Relaxed crystal structures

KBH4 (P63mc), relaxed in PBE:
{"group": "P6_3mc", "cell": {"a": 5.21, "c": 7.274}, "sites": [["K", "2b", "1/3", "2/3", 0], ["B", "2b", "1/3", "2/3", 0.418], ["H", "2b", "1/3", "2/3", 0.587], ["H", "6c", 0.2049, 0.7951, 0.361]]}

KB2PH8 (Imm2), relaxed in PBE:
{"group": "Imm2", "cell": {"a": 4.857, "b": 7.72, "c": 8.083}, "sites": [["K", "2a", 0, 0, 0.628], ["P", "2a", 0, 0, 0.1119], ["B", "4d", 0, 0.2174, -0.0083], ["H", "4c", 0.221, 0, 0.2269], ["H", "4d", 0, 0.3356, 0.0921], ["H", "8e", 0.2081, 0.2193, 0.9068]]}

KBOS (Cmc21), relaxed in PBE:
{"group": "Cmc2_1", "cell": {"a": 4.546, "b": 16.606, "c": 4.526}, "sites": [["K", "4a", 0, 0.6558, 0.37], ["B", "4a", 0, 0.0412, -0.0394], ["O", "4a", 0, 0.0235, 0.265], ["S", "4a", 0, 0.1464, 0.8622]]}

KBOS (C2), relaxed in PBE:
{"group": "C2", "cell": {"a": 10.83, "b": 8.708, "c": 6.073, "beta": 95.97}, "sites": [["K", "2a", 0, 0, 0], ["K", "4c", 0.1717, 0.3728, 0.3231], ["B", "2b", 0, 0.8918, 0.5], ["B", "4c", 0.0808, 0.6453, 0.6619], ["O", "2b", 0, 0.5694, 0.5], ["O", "4c", 0.0716, 0.8074, 0.665], ["S", "2b", 0, 0.0965, 0.5], ["S", "4c", 0.1919, 0.5426, 0.8398]]}

KBCl4 (P63), relaxed in PBE:
{"group": "P6_3", "cell": {"a": 6.315, "c": 10.871}, "sites": [["K", "2b", "1/3", "2/3", 0], ["B", "2b", "1/3", "2/3", 0.335], ["Cl", "2b", "1/3", "2/3", 0.5066], ["Cl", "6c", 0.0584, 0.3848, 0.2774]]}

KBCl4 (Pmn21), relaxed in PBE:
{"group": "Pmn2_1", "cell": {"a": 9.319, "b": 6.139, "c": 6.288}, "sites": [["K", "2a", 0, 0.259, 0.449], ["B", "2a", 0, 0.7038, -0.065], ["Cl", "4b", 0.1616, 0.8216, 0.066], ["Cl", "2a", 0, 0.3998, -0.0367], ["Cl", "2a", 0, 0.7657, 0.6435]]}

KBBr4 (Pmn21), relaxed in PBE:
{"group": "Pmn2_1", "cell": {"a": 9.82, "b": 6.491, "c": 6.669}, "sites": [["K", "2a", 0, 0.2792, 0.449], ["B", "2a", 0, 0.7111, 0.9353], ["Br", "4b", 0.1666, 0.832, 0.0716], ["Br", "2a", 0, 0.3977, 0.961], ["Br", "2a", 0, 0.7778, 0.6362]]}

KBCl4 (Cc), relaxed in PBE:
{"group": "Cc", "cell": {"a": 10.934, "b": 6.17, "c": 12.354, "beta": 121.86}, "sites": [["K", "4a", 0, 0.4291, 0.25], ["B", "4a", 0.002, -0.0088, 0.0035], ["Cl", "4a", 0.1657, 0.102, 0.1477], ["Cl", "4a", 0.8396, 0.1079, 0.9952], ["Cl", "4a", -0.0011, 0.6889, 0.0136], ["Cl", "4a", 0.0031, 0.0631, 0.8571]]}

KBF4 (Cc), relaxed in PBE:
{"group": "Cc", "cell": {"a": 9.039, "b": 5.127, "c": 10.246, "beta": 122.81}, "sites": [["K", "4a", 0, 0.4539, 0.25], ["B", "4a", -0.0005, 0.9918, 0.0011], ["F", "4a", 0.1528, 0.0892, 0.1353], ["F", "4a", 0.8498, 0.1045, 0.9893], ["F", "4a", 0.9931, 0.7168, 0.0119], ["F", "4a", 0.0015, 0.0533, 0.8674]]}

KBCl4 (I-42m), relaxed in PBE:
{"group": "I-42m", "cell": {"a": 6.615, "c": 8.11}, "sites": [["K", "2b", 0, 0, 0.5], ["B", "2a", 0, 0, 0], ["Cl", "8i", 0.1619, 0.1619, 0.1348]]}
